Relaxed structures from a DFT study of an adlayer of dmap on Si-terminated NiSi2(111)

They can include metastable forms and reference structures, such as a clean host or a free molecule. Learned potentials proposed many of the starting structures, and made any amorphous part.

A slab (C30H72N6Ni36O6Si72), relaxed in rev-vdW-DF2 with the first 54 atoms held:
222
Lattice="11.5344 0 0 -5.7672 9.9891 0 0 0 32.5" pbc="T T F"
Si 0 2.22 6
Si 3.845 2.22 6
Si 7.69 2.22 6
Si -1.922 5.55 6
Si 1.922 5.55 6
Si 5.767 5.55 6
Si -3.845 8.879 6
Si 0 8.879 6
Si 3.845 8.879 6
Ni 1.922 1.11 6.785
Ni 5.767 1.11 6.785
Ni 9.612 1.11 6.785
Ni 0 4.44 6.785
Ni 3.845 4.44 6.785
Ni 7.69 4.44 6.785
Ni -1.922 7.769 6.785
Ni 1.922 7.769 6.785
Ni 5.767 7.769 6.785
Si 0 0 7.57
Si 3.845 0 7.57
Si 7.69 0 7.57
Si -1.922 3.33 7.57
Si 1.922 3.33 7.57
Si 5.767 3.33 7.57
Si -3.845 6.659 7.57
Si 0 6.659 7.57
Si 3.845 6.659 7.57
Si 1.922 1.11 9.139
Si 5.767 1.11 9.139
Si 9.612 1.11 9.139
Si 0 4.44 9.139
Si 3.845 4.44 9.139
Si 7.69 4.44 9.139
Si -1.922 7.769 9.139
Si 1.922 7.769 9.139
Si 5.767 7.769 9.139
Ni 0 0 9.924
Ni 3.845 0 9.924
Ni 7.69 0 9.924
Ni -1.922 3.33 9.924
Ni 1.922 3.33 9.924
Ni 5.767 3.33 9.924
Ni -3.845 6.659 9.924
Ni 0 6.659 9.924
Ni 3.845 6.659 9.924
Si 0 2.22 10.709
Si 3.845 2.22 10.709
Si 7.69 2.22 10.709
Si -1.922 5.55 10.709
Si 1.922 5.55 10.709
Si 5.767 5.55 10.709
Si -3.845 8.879 10.709
Si 0 8.879 10.709
Si 3.845 8.879 10.709
Si -1.898 3.313 12.284
Si 1.958 3.312 12.297
Si 5.775 3.326 12.301
Si 0.026 6.643 12.284
Si 3.883 6.642 12.296
Si -3.836 6.655 12.297
Si -5.732 9.972 12.295
Si -1.915 9.985 12.298
Si 1.948 9.973 12.284
Ni 0.039 2.2 13.041
Ni 7.704 2.207 13.026
Ni -1.907 5.537 13.022
Ni 1.964 5.53 13.039
Ni -3.828 8.869 13.048
Ni 0.014 8.867 13.021
Ni 3.885 8.859 13.039
Ni 3.861 2.209 13.052
Ni 5.787 5.542 13.056
Si 9.644 1.094 13.818
Si 0.032 4.425 13.811
Si 1.954 7.756 13.811
Si 1.956 1.087 13.947
Si 5.771 1.1 13.858
Si 3.882 4.418 13.944
Si 7.696 4.43 13.856
Si -1.919 7.762 13.853
Si 5.803 7.752 13.952
Si 7.702 2.197 15.424
Si -1.907 5.53 15.415
Si 0.01 8.86 15.417
Si 0.083 2.183 15.485
Si 2.015 5.518 15.482
Si 3.933 8.852 15.483
Si 3.885 2.198 15.603
Si 5.814 5.538 15.605
Si -3.804 8.863 15.592
Ni 5.798 1.062 16.124
Ni 9.657 1.105 16.069
Ni 0.05 4.435 16.059
Ni 7.729 4.398 16.122
Ni -1.888 7.725 16.116
Ni 1.967 7.766 16.058
Ni 1.968 1.082 16.241
Ni 3.901 4.417 16.235
Ni 5.817 7.759 16.249
Si -1.857 3.325 16.791
Si 0.065 6.642 16.78
Si 1.986 9.967 16.793
Si 11.513 0.025 17.143
Si 5.878 3.243 17.121
Si 1.909 3.329 17.076
Si -3.743 6.589 17.117
Si 3.834 6.682 17.09
Si -1.83 9.898 17.137
O 11.01 0.146 18.737
O 1.43 3.387 18.676
O 7.86 6.194 18.742
O 3.319 6.793 18.673
H 8.744 2.71 18.809
O 6.002 2.875 18.752
O -1.751 9.495 18.762
H 6.647 0.374 18.936
H -0.937 6.988 18.968
H 3.95 4.274 19.082
H 2.054 1.018 19.2
H -1.323 5.256 19.207
H 5.886 7.533 19.188
H 1.726 5.302 19.42
H 0.627 8.664 19.416
H 7.154 4.38 19.545
H 3.758 8.638 19.507
H -0.152 1.972 19.63
C -1.412 6.264 19.644
C 1.892 4.256 19.732
C 0.468 9.712 19.715
C 8.212 2.547 19.759
C 6.922 3.335 19.78
C 3.82 7.572 19.783
C -0.002 0.904 19.855
H 8.059 1.469 19.864
C -2.873 6.601 19.872
C -1.005 9.976 19.904
C 1.461 0.579 20.008
H 4.576 1.07 19.999
C 3.354 3.993 19.959
C 5.259 7.181 20.015
H -3.006 7.684 19.985
H -4.195 9.474 19.96
H 3.506 2.921 20.15
H 5.34 6.084 20.055
H 8.867 2.896 20.568
H -0.87 6.282 20.597
H 1.001 9.904 20.656
H 0.031 4.237 20.821
H 3.71 4.565 20.821
H 1.922 7.736 20.797
H 5.647 7.601 20.949
H 9.685 0.707 20.993
H 1.834 0.938 20.974
C 1.078 3.953 21
C 2.915 7.31 21
C 10.762 0.517 21.136
H 5.486 2.385 21.079
C 6.161 3.259 21.124
H 2.763 6.232 21.14
H -2.585 9.157 21.121
H 1.093 2.868 21.178
H 5.525 4.149 21.183
H 8.6 4.867 21.172
H 7.09 5.786 21.154
C -3.346 5.884 21.153
H -1.088 8.22 21.152
C -1.493 9.238 21.162
H 5.083 9.427 21.294
H -1.267 3 21.935
H -4.077 8.258 21.919
H 8.028 1.429 22.037
H 3.612 1.626 21.999
N 1.596 4.654 22.185
H 0.044 6.075 22.221
N 3.463 7.902 22.231
N -0.242 1.198 22.327
N -2.872 6.586 22.349
H 1.896 9.294 22.336
N 6.957 3.217 22.362
N -1.062 9.88 22.399
H 4.754 6.274 22.522
H 3.276 3.469 22.61
H 6.405 1.183 22.718
C 7.291 1.845 22.731
C 3.796 0.93 22.826
C -0.959 2.373 22.779
C -3.822 7.6 22.76
C 0.669 5.495 22.911
C 2.546 8.716 22.999
C 2.358 3.819 23.092
C 4.114 6.947 23.104
H 6.773 7.148 23.14
H -0.231 8.103 23.144
H 2.816 0.533 23.163
H -2.103 4.802 23.163
H 6.006 4.877 23.249
H -5.277 9.402 23.153
H 9.679 2.119 23.373
H -0.304 2.972 23.428
C 0.035 0.352 23.472
H 1.796 2.929 23.45
C 6.207 3.819 23.459
C -2.575 5.732 23.494
H 1.233 6.206 23.536
C -0.74 9 23.508
H -0.001 4.935 23.591
H -3.404 8.22 23.564
H 3.099 9.422 23.641
H 4.236 1.496 23.662
H 7.738 1.833 23.736
H 5.234 3.318 23.651
H 3.391 6.324 23.673
H 1.901 8.112 23.672
H 4.74 7.475 23.843
H 2.653 4.406 23.974
H 10.66 0.111 24.067
H 8.056 5.468 24.074
H -1.629 8.679 24.09
H 0.733 0.867 24.155
H -1.889 6.259 24.178
H -0.069 9.525 24.211
H 6.798 3.759 24.385

A slab (C35H84N7Ni36O7Si72), relaxed in rev-vdW-DF2 with the first 54 atoms held:
241
Lattice="11.5344 0 0 -5.7672 9.9891 0 0 0 32.5" pbc="T T F"
Si 0 2.22 6
Si 3.845 2.22 6
Si 7.69 2.22 6
Si -1.922 5.55 6
Si 1.922 5.55 6
Si 5.767 5.55 6
Si -3.845 8.879 6
Si 0 8.879 6
Si 3.845 8.879 6
Ni 1.922 1.11 6.785
Ni 5.767 1.11 6.785
Ni 9.612 1.11 6.785
Ni 0 4.44 6.785
Ni 3.845 4.44 6.785
Ni 7.69 4.44 6.785
Ni -1.922 7.769 6.785
Ni 1.922 7.769 6.785
Ni 5.767 7.769 6.785
Si 0 0 7.57
Si 3.845 0 7.57
Si 7.69 0 7.57
Si -1.922 3.33 7.57
Si 1.922 3.33 7.57
Si 5.767 3.33 7.57
Si -3.845 6.659 7.57
Si 0 6.659 7.57
Si 3.845 6.659 7.57
Si 1.922 1.11 9.139
Si 5.767 1.11 9.139
Si 9.612 1.11 9.139
Si 0 4.44 9.139
Si 3.845 4.44 9.139
Si 7.69 4.44 9.139
Si -1.922 7.769 9.139
Si 1.922 7.769 9.139
Si 5.767 7.769 9.139
Ni 0 0 9.924
Ni 3.845 0 9.924
Ni 7.69 0 9.924
Ni -1.922 3.33 9.924
Ni 1.922 3.33 9.924
Ni 5.767 3.33 9.924
Ni -3.845 6.659 9.924
Ni 0 6.659 9.924
Ni 3.845 6.659 9.924
Si 0 2.22 10.709
Si 3.845 2.22 10.709
Si 7.69 2.22 10.709
Si -1.922 5.55 10.709
Si 1.922 5.55 10.709
Si 5.767 5.55 10.709
Si -3.845 8.879 10.709
Si 0 8.879 10.709
Si 3.845 8.879 10.709
Si 3.853 0.006 12.289
Si 1.953 3.305 12.282
Si 5.771 3.329 12.294
Si 9.621 3.304 12.3
Si 0.025 6.65 12.3
Si 3.891 6.639 12.281
Si -3.83 6.661 12.294
Si -5.738 9.96 12.271
Si 1.941 9.977 12.297
Ni 0.042 2.169 13.03
Ni -1.907 5.535 13.044
Ni 1.984 5.526 13.036
Ni 3.897 8.844 13.024
Ni -3.835 8.888 13.037
Ni 0.005 8.877 13.037
Ni 3.847 2.22 13.058
Ni 7.682 2.212 13.056
Ni 5.793 5.556 13.055
Si 0.042 4.404 13.696
Si 9.634 1.082 13.758
Si 1.955 7.755 13.759
Si 5.744 1.115 13.91
Si 7.674 4.432 13.899
Si -1.943 7.786 13.852
Si 1.968 1.081 13.995
Si 3.915 4.42 13.963
Si 5.82 7.771 13.969
Si -1.976 5.521 15.446
Si 0.054 2.1 15.487
Si 3.861 2.22 15.544
Si 7.626 2.224 15.503
Si 2.05 5.454 15.492
Si 5.822 5.589 15.542
Si 3.904 8.831 15.456
Si -0.038 8.902 15.451
Si -3.814 8.908 15.56
Ni 0.096 4.313 15.894
Ni 9.573 1.069 15.976
Ni 1.945 7.725 15.979
Ni -1.966 7.759 16.108
Ni 5.737 1.099 16.215
Ni 7.689 4.466 16.197
Ni 1.962 1.108 16.329
Ni 3.943 4.428 16.278
Ni 5.835 7.813 16.28
Si -0.015 6.504 16.446
Si -1.872 3.284 16.696
Si 1.942 9.923 16.803
Si 11.431 0.064 17.125
Si 3.974 6.697 17.078
Si 5.846 3.341 17.203
Si 3.899 0.069 17.349
Si 2.107 3.269 17.308
Si 7.652 6.667 17.46
H 1.681 7.508 18.244
H -0.293 8.341 18.238
O -1.561 3.214 18.325
H 1.969 5.727 18.305
N -0.026 6.31 18.312
O 10.807 0.304 18.672
H 8.441 2.022 18.704
C 1.37 6.554 18.676
O 3.768 6.75 18.737
H -1.779 7.425 18.657
H 0.387 4.346 18.831
C -0.705 7.494 18.786
H 6.916 1.169 18.918
O 5.88 3.308 18.876
H -2.525 4.952 18.936
H 1.816 0.779 18.973
O 1.926 3.212 19.016
C -0.344 5.103 19.113
O -1.802 9.823 19.059
C -1.643 4.352 19.18
O -3.675 6.523 19.185
H 5.896 8.186 19.253
C 7.644 1.809 19.416
H 3.546 8.718 19.375
H 4.168 4.751 19.512
H 0.906 9.399 19.527
H -0.135 2.042 19.564
C -0.122 0.972 19.802
C 6.924 3.065 19.845
H 7.572 3.945 19.788
H 1.423 6.624 19.762
H -0.423 7.582 19.82
C 3.888 7.749 19.778
C 1.309 0.561 19.915
H 5.009 1.349 19.904
H 1.793 4.97 20.106
H -0.112 5.432 20.131
H 5.614 6.679 20.115
C 5.342 7.733 20.077
H -4.331 9.487 20.125
C 4.769 0.316 20.174
H 8.086 1.24 20.232
H 4.141 3.132 20.235
C 2.261 3.998 20.199
C 3.732 4.138 20.301
C 0.316 9.575 20.432
C -1.68 3.835 20.607
C -3.573 6.937 20.59
H -1.82 8.146 20.632
H 1.801 1.151 20.681
H -4.148 7.859 20.687
H 9.033 3.149 20.789
H -0.746 3.315 20.821
H 9.636 1.312 20.942
H 0.178 8.627 20.949
H -1.497 6.437 21.038
H 2.088 7.876 21.011
H 5.573 8.214 21.029
H 6.667 0.212 21.106
C 10.568 0.77 21.088
H 2.897 6.301 21.084
C -2.204 7.264 21.113
C 3.067 7.385 21.063
H 5.523 2.248 21.337
C 6.274 3.046 21.261
H 5.728 3.982 21.323
H 3.971 4.569 21.282
H -1.762 4.655 21.322
H 4.536 9.706 21.257
H 7.878 4.932 21.404
H 6.327 5.74 21.354
H -2.671 9.598 21.406
C 3.923 0.32 21.507
H 0.777 2.955 21.499
C 1.76 3.438 21.545
H 3.461 1.309 21.564
C 7.392 5.891 21.569
H 0.478 5.881 21.765
H 2.451 2.652 21.873
H 8.179 1.21 22.192
H -2.326 7.494 22.169
N -0.297 1.337 22.268
N 3.688 7.791 22.344
H -4.577 9.844 22.291
N 7.103 3.005 22.487
H 4.973 6.127 22.533
N 1.815 4.48 22.591
H -0.2 8.258 22.6
H 2.26 9.297 22.636
C 0.643 5.324 22.698
N 4.634 0.192 22.796
H 9.705 2.701 22.796
H 6.55 1.007 22.927
C 7.451 1.643 22.881
H -0.285 4.773 22.944
H 6.339 7.865 22.917
C 0.559 0.421 22.979
N 7.561 6.186 22.987
C 4.196 6.65 23.098
C 2.786 8.53 23.207
C -1.088 2.043 23.255
H 3.393 5.931 23.317
C -0.657 8.914 23.34
H 6.051 4.592 23.42
H 8.804 4.553 23.36
H 0.81 6.074 23.487
C 7.171 7.466 23.501
H -3.553 8.227 23.5
H 3.52 1.8 23.562
C 6.275 3.534 23.582
H 5.738 9.696 23.597
H 1.211 0.984 23.664
H 5.333 2.965 23.689
C -2.904 5.57 23.734
H -1.947 6.134 23.713
H 2.026 7.878 23.693
C 3.944 0.851 23.891
H 7.919 1.665 23.874
H -0.414 2.661 23.874
H 3.246 3.644 23.885
C 2.197 3.969 23.898
H -1.455 8.346 23.859
H 9.927 1.353 23.955
H 4.633 6.999 24.043
H 3.358 9.025 24.011
H 0.11 9.142 24.101
H 3.125 0.231 24.316
H 1.569 3.127 24.259
H 6.829 3.447 24.529
H 2.118 4.776 24.642
H 6.838 7.37 24.552
H 4.657 1.051 24.711
H 8.333 5.495 24.797

A slab (C35H84N7Ni36O7Si72), relaxed in rev-vdW-DF2 with the first 54 atoms held:
241
Lattice="11.5344 0 0 -5.7672 9.9891 0 0 0 32.5" pbc="T T F"
Si 0 2.22 6
Si 3.845 2.22 6
Si 7.69 2.22 6
Si -1.922 5.55 6
Si 1.922 5.55 6
Si 5.767 5.55 6
Si -3.845 8.879 6
Si 0 8.879 6
Si 3.845 8.879 6
Ni 1.922 1.11 6.785
Ni 5.767 1.11 6.785
Ni 9.612 1.11 6.785
Ni 0 4.44 6.785
Ni 3.845 4.44 6.785
Ni 7.69 4.44 6.785
Ni -1.922 7.769 6.785
Ni 1.922 7.769 6.785
Ni 5.767 7.769 6.785
Si 0 0 7.57
Si 3.845 0 7.57
Si 7.69 0 7.57
Si -1.922 3.33 7.57
Si 1.922 3.33 7.57
Si 5.767 3.33 7.57
Si -3.845 6.659 7.57
Si 0 6.659 7.57
Si 3.845 6.659 7.57
Si 1.922 1.11 9.139
Si 5.767 1.11 9.139
Si 9.612 1.11 9.139
Si 0 4.44 9.139
Si 3.845 4.44 9.139
Si 7.69 4.44 9.139
Si -1.922 7.769 9.139
Si 1.922 7.769 9.139
Si 5.767 7.769 9.139
Ni 0 0 9.924
Ni 3.845 0 9.924
Ni 7.69 0 9.924
Ni -1.922 3.33 9.924
Ni 1.922 3.33 9.924
Ni 5.767 3.33 9.924
Ni -3.845 6.659 9.924
Ni 0 6.659 9.924
Ni 3.845 6.659 9.924
Si 0 2.22 10.709
Si 3.845 2.22 10.709
Si 7.69 2.22 10.709
Si -1.922 5.55 10.709
Si 1.922 5.55 10.709
Si 5.767 5.55 10.709
Si -3.845 8.879 10.709
Si 0 8.879 10.709
Si 3.845 8.879 10.709
Si 3.842 0.004 12.292
Si -1.896 3.296 12.28
Si 1.957 3.306 12.28
Si 5.777 3.32 12.276
Si 0.047 6.641 12.297
Si 3.893 6.645 12.277
Si -3.834 6.652 12.268
Si -5.738 9.968 12.267
Si 1.962 9.983 12.313
Ni 0.049 2.179 13.035
Ni -1.91 5.517 13.023
Ni 5.8 5.544 13.045
Ni 0.013 8.875 13.036
Ni 3.848 2.216 13.059
Ni 7.702 2.241 13.057
Ni 1.992 5.518 13.063
Ni 3.924 8.842 13.056
Ni -3.865 8.866 13.065
Si 0.034 4.405 13.714
Si -1.941 7.768 13.731
Si 9.647 1.09 13.775
Si 1.979 7.757 13.771
Si 5.772 1.138 13.867
Si 7.7 4.446 13.934
Si 1.965 1.069 13.98
Si 3.925 4.407 13.971
Si 5.822 7.739 14.045
Si 5.838 5.536 15.412
Si -1.886 5.569 15.383
Si 0.125 8.97 15.418
Si 0.105 2.181 15.483
Si 3.878 2.23 15.524
Si 7.713 2.271 15.484
Si 2.152 5.487 15.537
Si 4.003 8.847 15.527
Si -3.833 8.849 15.586
Ni 0.177 4.41 15.92
Ni -1.792 7.894 15.922
Ni 9.652 1.119 15.997
Ni 2.048 7.76 16.004
Ni 5.822 1.162 16.152
Ni 1.96 1.097 16.287
Ni 4.008 4.405 16.326
Ni 7.759 4.509 16.29
Si 0.098 6.621 16.448
Ni 5.839 7.666 16.465
Si -1.79 3.329 16.757
Si 2.012 9.973 16.794
Si 11.473 0.061 17.126
Si 3.969 0.152 17.156
Si 2.071 3.27 17.234
Si 5.965 3.303 17.221
Si 3.802 6.652 17.19
H -2.107 7.873 17.676
H -2.465 6.121 17.929
Si 6.847 6.106 17.971
O -1.229 3.32 18.334
N -0.476 6.639 18.287
C -1.903 6.98 18.302
H 0.132 8.646 18.368
H 0.667 4.914 18.571
O 10.881 0.181 18.707
H 7.965 1.34 18.652
O 6.178 2.981 18.849
O 3.151 6.729 18.768
H 1.376 7.436 18.804
O -1.807 9.69 18.805
O 1.86 3.209 18.933
C 0.324 7.712 18.89
H 1.999 0.722 19.044
H 4.142 4.729 19.147
C -0.176 5.405 19.063
H 6.217 0.789 19.18
H -2.273 4.85 19.201
H 5.454 7.951 19.207
C -1.284 4.381 19.271
H -2.236 7.315 19.281
H 0.096 1.881 19.534
H 9.212 2.118 19.523
C 8.18 1.806 19.622
H 3.093 8.643 19.592
H 7.807 3.914 19.666
O 7.158 5.997 19.667
C 0.033 0.822 19.805
C 7.239 2.991 19.829
H -4.303 9.209 19.801
C 1.434 0.314 19.883
H 4.269 3.117 19.857
C 3.447 7.628 19.867
H 0.026 7.783 19.937
C 3.83 4.107 19.986
H 0.15 5.758 20.049
C 4.434 0.152 20.096
C 5.919 0.317 20.112
C 2.353 3.948 20.083
H 1.869 4.929 20.094
C 4.92 7.582 20.084
H 3.96 1.132 20.279
H 5.166 6.534 20.258
H 0.711 9.383 20.258
H 8.113 1.012 20.363
H -1.858 6.263 20.55
H -0.288 3.092 20.643
C -1.106 3.803 20.662
H -3.974 7.742 20.729
H 1.902 0.644 20.813
H 4.196 4.543 20.924
C 7.568 6.67 20.944
H -1.338 8.171 20.948
H 6.192 0.93 20.961
H 9.52 3.317 21.023
H 6.003 4.183 20.985
H 5.22 8.161 20.952
C 10.767 0.69 21.124
H 9.993 1.449 21.126
C 6.446 3.199 21.146
H 1.664 7.136 21.069
H 5.593 2.506 21.169
C 2.768 7.11 21.16
C -1.707 9.159 21.229
H 4.481 9.714 21.163
C -2.616 6.145 21.311
H 3.061 6.066 21.298
C 2.072 3.236 21.431
H -0.851 4.577 21.373
H -2.794 9.077 21.362
H 1.139 2.663 21.457
H -2.748 5.086 21.532
H 2.864 2.49 21.566
H 2.403 9.651 21.684
H 6.325 5.364 22.116
H 0.662 5.555 22.05
H 8.512 1.725 22.211
C 6.709 6.374 22.239
H -2.263 6.647 22.208
H -4.631 9.083 22.184
N 0.045 0.898 22.34
H 5.844 7.037 22.298
N 3.208 7.843 22.347
H 4.211 1.534 22.472
N 7.088 3.252 22.463
N -1.062 9.498 22.505
N 2.162 4.163 22.585
C 2.412 9.024 22.58
H 1.359 8.791 22.834
C 7.714 2.017 22.892
C 0.935 4.887 22.878
C -5.27 9.628 22.887
H 6.982 1.187 22.972
H -1.084 2.542 23.04
H -0.552 7.522 23.028
C 4.068 0.656 23.111
H 0.081 4.221 23.103
H 5.391 8.988 23.125
H 5.36 4.303 23.162
H 2.978 0.518 23.269
C -0.646 1.607 23.405
H 8.477 4.691 23.378
H 3.798 6.117 23.404
H 2.848 9.602 23.408
C 6.077 3.541 23.487
N 7.437 6.56 23.527
C -1.079 8.391 23.45
C 3.295 7.076 23.577
H 5.509 2.632 23.739
H 3.562 3.026 23.665
H -2.11 8.087 23.732
C 2.596 3.507 23.812
H 1.091 5.516 23.764
H -4.694 9.795 23.811
H 10.082 1.003 23.874
H 8.155 2.172 23.89
C -3.141 5.56 24.038
H 2.304 6.878 24.034
H 4.53 0.863 24.088
H 0.074 1.851 24.202
H 1.881 2.743 24.183
H -2.137 5.998 24.19
H 3.864 7.656 24.32
H 5.896 7.752 24.348
H 6.562 3.885 24.411
H -0.542 8.693 24.364
H 2.712 4.265 24.604
C 6.604 6.981 24.645
H 8.065 5.192 25.026
H 6.026 6.145 25.1
H 7.248 7.401 25.437

A slab (C35H84N7Ni36O7Si72), relaxed in rev-vdW-DF2 with the first 54 atoms held:
241
Lattice="11.5344 0 0 -5.7672 9.9891 0 0 0 32.5" pbc="T T F"
Si 0 2.22 6
Si 3.845 2.22 6
Si 7.69 2.22 6
Si -1.922 5.55 6
Si 1.922 5.55 6
Si 5.767 5.55 6
Si -3.845 8.879 6
Si 0 8.879 6
Si 3.845 8.879 6
Ni 1.922 1.11 6.785
Ni 5.767 1.11 6.785
Ni 9.612 1.11 6.785
Ni 0 4.44 6.785
Ni 3.845 4.44 6.785
Ni 7.69 4.44 6.785
Ni -1.922 7.769 6.785
Ni 1.922 7.769 6.785
Ni 5.767 7.769 6.785
Si 0 0 7.57
Si 3.845 0 7.57
Si 7.69 0 7.57
Si -1.922 3.33 7.57
Si 1.922 3.33 7.57
Si 5.767 3.33 7.57
Si -3.845 6.659 7.57
Si 0 6.659 7.57
Si 3.845 6.659 7.57
Si 1.922 1.11 9.139
Si 5.767 1.11 9.139
Si 9.612 1.11 9.139
Si 0 4.44 9.139
Si 3.845 4.44 9.139
Si 7.69 4.44 9.139
Si -1.922 7.769 9.139
Si 1.922 7.769 9.139
Si 5.767 7.769 9.139
Ni 0 0 9.924
Ni 3.845 0 9.924
Ni 7.69 0 9.924
Ni -1.922 3.33 9.924
Ni 1.922 3.33 9.924
Ni 5.767 3.33 9.924
Ni -3.845 6.659 9.924
Ni 0 6.659 9.924
Ni 3.845 6.659 9.924
Si 0 2.22 10.709
Si 3.845 2.22 10.709
Si 7.69 2.22 10.709
Si -1.922 5.55 10.709
Si 1.922 5.55 10.709
Si 5.767 5.55 10.709
Si -3.845 8.879 10.709
Si 0 8.879 10.709
Si 3.845 8.879 10.709
Si 3.84 0.002 12.293
Si -1.898 3.294 12.28
Si 1.955 3.304 12.28
Si 5.775 3.318 12.276
Si -3.836 6.65 12.268
Si 0.046 6.639 12.298
Si 3.89 6.643 12.277
Si -5.74 9.965 12.267
Si 1.96 9.981 12.313
Ni 0.048 2.177 13.035
Ni -1.911 5.515 13.023
Ni 5.798 5.542 13.045
Ni 0.011 8.873 13.037
Ni 3.846 2.214 13.06
Ni 7.699 2.238 13.058
Ni 1.99 5.516 13.064
Ni 3.922 8.84 13.056
Ni -3.868 8.863 13.065
Si 0.032 4.402 13.714
Si -1.943 7.766 13.733
Si 9.645 1.088 13.775
Si 1.977 7.755 13.772
Si 5.77 1.136 13.869
Si 7.697 4.443 13.934
Si 1.962 1.066 13.981
Si 3.923 4.404 13.973
Si 5.818 7.736 14.045
Si 5.835 5.531 15.412
Si -1.888 5.563 15.383
Si 0.12 8.966 15.42
Si 0.101 2.175 15.483
Si 3.873 2.225 15.526
Si 7.708 2.266 15.484
Si 2.148 5.482 15.537
Si 3.998 8.842 15.527
Si -3.838 8.843 15.586
Ni 0.175 4.403 15.921
Ni -1.797 7.887 15.924
Ni 9.647 1.114 15.997
Ni 2.043 7.755 16.005
Ni 5.817 1.158 16.156
Ni 1.955 1.09 16.289
Ni 4.004 4.401 16.328
Ni 7.756 4.503 16.288
Si 0.093 6.614 16.449
Ni 5.832 7.661 16.466
Si -1.793 3.322 16.758
Si 2.007 9.969 16.795
Si 11.467 0.055 17.127
Si 3.963 0.145 17.16
Si 2.066 3.262 17.237
Si 5.962 3.302 17.222
Si 3.796 6.646 17.192
H -2.117 7.862 17.678
H -2.471 6.109 17.929
Si 6.836 6.097 17.973
O -1.231 3.312 18.334
N -0.482 6.632 18.288
C -1.91 6.97 18.303
H 0.123 8.639 18.365
H 0.665 4.91 18.575
O 10.872 0.174 18.707
H 7.942 1.327 18.661
O 3.142 6.721 18.769
H 1.369 7.431 18.799
O -1.816 9.679 18.808
O 6.176 2.99 18.852
O 1.854 3.194 18.937
C 0.318 7.706 18.889
H 1.992 0.706 19.051
C -0.181 5.398 19.066
H 6.185 0.829 19.202
H 4.127 4.725 19.153
H -2.277 4.84 19.204
H 5.442 7.945 19.212
C -1.287 4.372 19.272
H -2.244 7.302 19.284
H 0.092 1.871 19.539
H 9.2 2.107 19.515
C 8.168 1.799 19.626
H 3.08 8.634 19.596
H 7.805 3.91 19.683
O 7.144 5.988 19.669
C 0.024 0.811 19.808
C 7.232 2.988 19.836
H -4.318 9.192 19.801
C 1.423 0.297 19.887
H 4.264 3.111 19.855
C 3.435 7.618 19.87
H 0.024 7.778 19.937
C 3.82 4.098 19.99
C 4.421 0.136 20.103
C 5.903 0.318 20.118
C 2.345 3.93 20.089
H 1.855 4.908 20.106
H 0.142 5.753 20.051
C 4.907 7.574 20.088
H 0.709 9.388 20.223
H 3.938 1.111 20.291
H 5.154 6.526 20.26
H 8.104 1.01 20.373
H -0.281 3.091 20.647
H -1.877 6.245 20.553
C -1.106 3.794 20.662
H -3.986 7.728 20.738
H 1.89 0.621 20.82
H 4.186 4.532 20.929
C 7.552 6.655 20.95
H -1.344 8.148 20.944
H 6.175 0.902 20.989
H 9.524 3.298 21.02
H 5.988 4.171 20.99
H 5.206 8.151 20.958
C 10.755 0.68 21.125
H 9.983 1.442 21.126
H 1.65 7.122 21.069
H 5.582 2.493 21.168
C 6.433 3.188 21.15
C 2.755 7.098 21.161
C -1.714 9.135 21.23
H 4.466 9.707 21.163
C -2.634 6.124 21.315
H 3.05 6.055 21.299
C 2.07 3.213 21.436
H -0.862 4.57 21.376
H -2.801 9.05 21.364
H 1.14 2.635 21.463
H -2.768 5.065 21.531
H 2.867 2.47 21.567
H 2.395 9.642 21.68
H 6.304 5.352 22.122
H 0.665 5.534 22.055
H 8.5 1.719 22.22
C 6.691 6.361 22.244
H -2.278 6.622 22.214
H -4.644 9.071 22.187
N 0.032 0.886 22.343
H 5.828 7.026 22.302
N 3.192 7.832 22.349
H 4.201 1.503 22.481
N 7.07 3.241 22.47
N -1.069 9.468 22.507
N 2.159 4.137 22.592
C 2.398 9.015 22.576
H 1.343 8.786 22.825
C 7.702 2.01 22.901
C 0.933 4.864 22.882
C -5.284 9.615 22.89
H 6.973 1.177 22.983
H -1.099 2.53 23.043
H -0.561 7.488 23.022
C 4.063 0.624 23.119
H 0.076 4.199 23.102
H 5.377 8.975 23.125
H 5.336 4.287 23.164
H 2.974 0.483 23.282
C -0.661 1.593 23.408
H 8.458 4.677 23.383
H 3.768 6.104 23.411
C -1.084 8.358 23.449
H 2.832 9.593 23.406
C 6.055 3.526 23.491
N 7.419 6.546 23.532
C 3.272 7.067 23.581
H 5.489 2.615 23.739
H 3.548 2.988 23.674
H -2.115 8.056 23.734
C 2.586 3.478 23.819
H 1.088 5.49 23.77
H -4.71 9.782 23.814
H 10.066 0.988 23.874
H 8.143 2.169 23.898
C -3.162 5.543 24.046
H 2.278 6.878 24.037
H 4.53 0.83 24.095
H 0.057 1.836 24.207
H 1.863 2.719 24.189
H -2.159 5.981 24.204
H 3.843 7.646 24.324
H 6.536 3.869 24.417
H 5.879 7.742 24.352
H -0.543 8.656 24.361
H 2.706 4.234 24.611
C 6.586 6.969 24.649
H 8.038 5.172 25.03
H 6.005 6.134 25.103
H 7.23 7.386 25.442
